Relaxed surfaces of LiIr2GeMg3Ga (P-3m1)

Miller indices refer to the conventional cell with roughly a = 4.3 Å, c = 16.6 Å. A slab's termination, or an adsorbate's site, needn't be the most stable one. Unless it was free, the lattice is the bulk crystal's, which may come from another functional.

A (0001) slab (2 Ga, 2 Ge, 4 Ir, 2 Li and 6 Mg atoms), relaxed in RPBE:
16
Lattice="4.3505 0 0 -2.1753 3.7677 0 0 0 30.4197" pbc="T T F"
Li 2.175 1.256 7.275
Ge 0 0 8.456
Ir 0 2.512 8.752
Mg 2.175 1.256 10.075
Mg 0 2.512 11.541
Ga 0 0 13.023
Ir 2.175 1.256 13.017
Mg 0 2.512 14.496
Mg 2.175 1.256 15.924
Ga 0 0 17.396
Ir 0 2.512 17.402
Mg 2.175 1.256 18.879
Mg 0 2.512 20.345
Ir 2.175 1.256 21.667
Ge 0 0 21.963
Li 0 2.512 23.145

A (0001) slab with H added as an adsorbate (6 Ga, 6 Ge, 1 H, 12 Ir, 6 Li and 18 Mg atoms), relaxed in RPBE with the first 24 atoms held:
49
Lattice="0 7.5353 0 -6.5258 3.7677 0 0 0 30.4197" pbc="T T F"
Li -2.175 1.256 6.025
Li -4.351 5.024 6.025
Li 0 5.024 6.025
Ge 0 0 7.206
Ge -2.175 3.768 7.206
Ge -4.351 7.535 7.206
Ir -4.351 2.512 7.502
Ir 0 2.512 7.502
Ir -2.175 6.279 7.502
Mg -2.175 1.256 8.825
Mg -4.351 5.024 8.825
Mg 0 5.024 8.825
Mg -4.351 2.512 10.291
Mg 0 2.512 10.291
Mg -2.175 6.279 10.291
Ga 0 0 11.773
Ir -2.175 1.256 11.767
Ga -2.175 3.768 11.773
Ir -4.351 5.024 11.767
Ir 0 5.024 11.767
Ga -4.351 7.535 11.773
Mg -4.351 2.512 13.246
Mg 0 2.512 13.246
Mg -2.175 6.279 13.246
Mg -2.175 1.256 14.679
Mg -4.351 5.024 14.672
Mg 0 5.024 14.679
Ir -4.351 2.512 16.139
Ir 0 2.512 16.139
Ir -2.176 6.279 16.139
Ga 0 0 16.152
Ga -2.175 3.768 16.152
Ga -4.351 7.535 16.152
Mg -2.175 1.256 17.639
Mg -4.351 5.024 17.605
Mg 0 5.024 17.639
Mg -4.351 2.554 19.1
Mg -6.489 6.258 19.1
Mg -2.212 6.258 19.1
Ir -2.175 1.256 20.401
Ir 0 5.024 20.401
Ir -4.351 5.024 20.576
Ge -2.132 3.743 20.653
Ge -0.043 7.511 20.653
Ge -4.351 7.585 20.653
Li -4.351 2.559 21.891
Li -6.485 6.256 21.891
Li -2.216 6.256 21.891
H -4.351 5.024 22.24

A (0001) slab with CH3 added as an adsorbate (1 C, 6 Ga, 6 Ge, 3 H, 12 Ir, 6 Li and 18 Mg atoms), relaxed in RPBE with the first 24 atoms held:
52
Lattice="0 7.5353 0 -6.5258 3.7677 0 0 0 30.4197" pbc="T T F"
Li -2.175 1.256 6.025
Li -4.351 5.024 6.025
Li 0 5.024 6.025
Ge 0 0 7.206
Ge -2.175 3.768 7.206
Ge -4.351 7.535 7.206
Ir -4.351 2.512 7.502
Ir 0 2.512 7.502
Ir -2.175 6.279 7.502
Mg -2.175 1.256 8.825
Mg -4.351 5.024 8.825
Mg 0 5.024 8.825
Mg -4.351 2.512 10.291
Mg 0 2.512 10.291
Mg -2.175 6.279 10.291
Ga 0 0 11.773
Ir -2.175 1.256 11.767
Ga -2.175 3.768 11.773
Ir -4.351 5.024 11.767
Ir 0 5.024 11.767
Ga -4.351 7.535 11.773
Mg -4.351 2.512 13.246
Mg 0 2.512 13.246
Mg -2.175 6.279 13.246
Mg -2.175 1.256 14.675
Mg -4.351 5.023 14.677
Mg 0 5.023 14.678
Ir -4.349 2.511 16.14
Ir -0.002 2.511 16.14
Ir -2.175 6.281 16.14
Ga 0 0 16.15
Ga -2.175 3.767 16.15
Ga -4.35 7.535 16.15
Mg -2.175 1.256 17.615
Mg -4.351 5.023 17.634
Mg 0 5.023 17.634
Mg -4.305 2.485 19.094
Mg -0.045 2.485 19.094
Mg -2.175 6.331 19.094
Ir -4.351 5.023 20.391
Ir 0 5.023 20.391
Ir -2.175 1.255 20.635
Ge -6.481 3.741 20.621
Ge -2.175 3.819 20.621
Ge -4.395 7.509 20.621
Li -4.318 2.493 21.874
Li -0.032 2.492 21.874
Li -2.176 6.316 21.874
C -2.175 1.255 22.876
H -1.34 1.802 23.364
H -2.119 7.794 23.364
H -3.066 9.24 23.364

A (0001) slab with CH3 added as an adsorbate (1 C, 6 Ga, 6 Ge, 3 H, 12 Ir, 6 Li and 18 Mg atoms), relaxed in RPBE with the first 24 atoms held:
52
Lattice="0 7.5353 0 -6.5258 3.7677 0 0 0 30.4197" pbc="T T F"
Li -2.175 1.256 6.025
Li -4.351 5.024 6.025
Li 0 5.024 6.025
Ge 0 0 7.206
Ge -2.175 3.768 7.206
Ge -4.351 7.535 7.206
Ir -4.351 2.512 7.502
Ir 0 2.512 7.502
Ir -2.175 6.279 7.502
Mg -2.175 1.256 8.825
Mg -4.351 5.024 8.825
Mg 0 5.024 8.825
Mg -4.351 2.512 10.291
Mg 0 2.512 10.291
Mg -2.175 6.279 10.291
Ga 0 0 11.773
Ir -2.175 1.256 11.767
Ga -2.175 3.768 11.773
Ir -4.351 5.024 11.767
Ir 0 5.024 11.767
Ga -4.351 7.535 11.773
Mg -4.351 2.512 13.246
Mg 0 2.512 13.246
Mg -2.175 6.279 13.246
Mg -2.151 1.242 14.67
Mg -4.375 5.009 14.67
Mg 0 5.052 14.67
Ga -2.175 3.768 16.072
Ga -4.351 7.535 16.072
Ir -4.359 2.517 16.151
Ir 0 2.502 16.151
Ir -2.167 6.285 16.151
Ga 0 0 16.269
Mg -2.254 1.301 17.611
Mg 0 4.933 17.611
Mg -4.272 5.069 17.611
Mg 0 2.402 19.078
Mg -4.445 2.567 19.078
Mg -2.08 6.334 19.078
Ir -2.201 1.271 20.362
Ir -4.325 5.038 20.362
Ir 0 4.994 20.362
Ge -2.175 3.768 20.592
Ge -4.351 7.535 20.591
Ge 0 0 20.944
Li -4.313 2.49 21.827
Li 0 2.555 21.827
Li -2.213 6.258 21.827
C 0 0 23.103
H -0.004 1.02 23.529
H -5.641 3.261 23.529
H -0.881 7.022 23.529
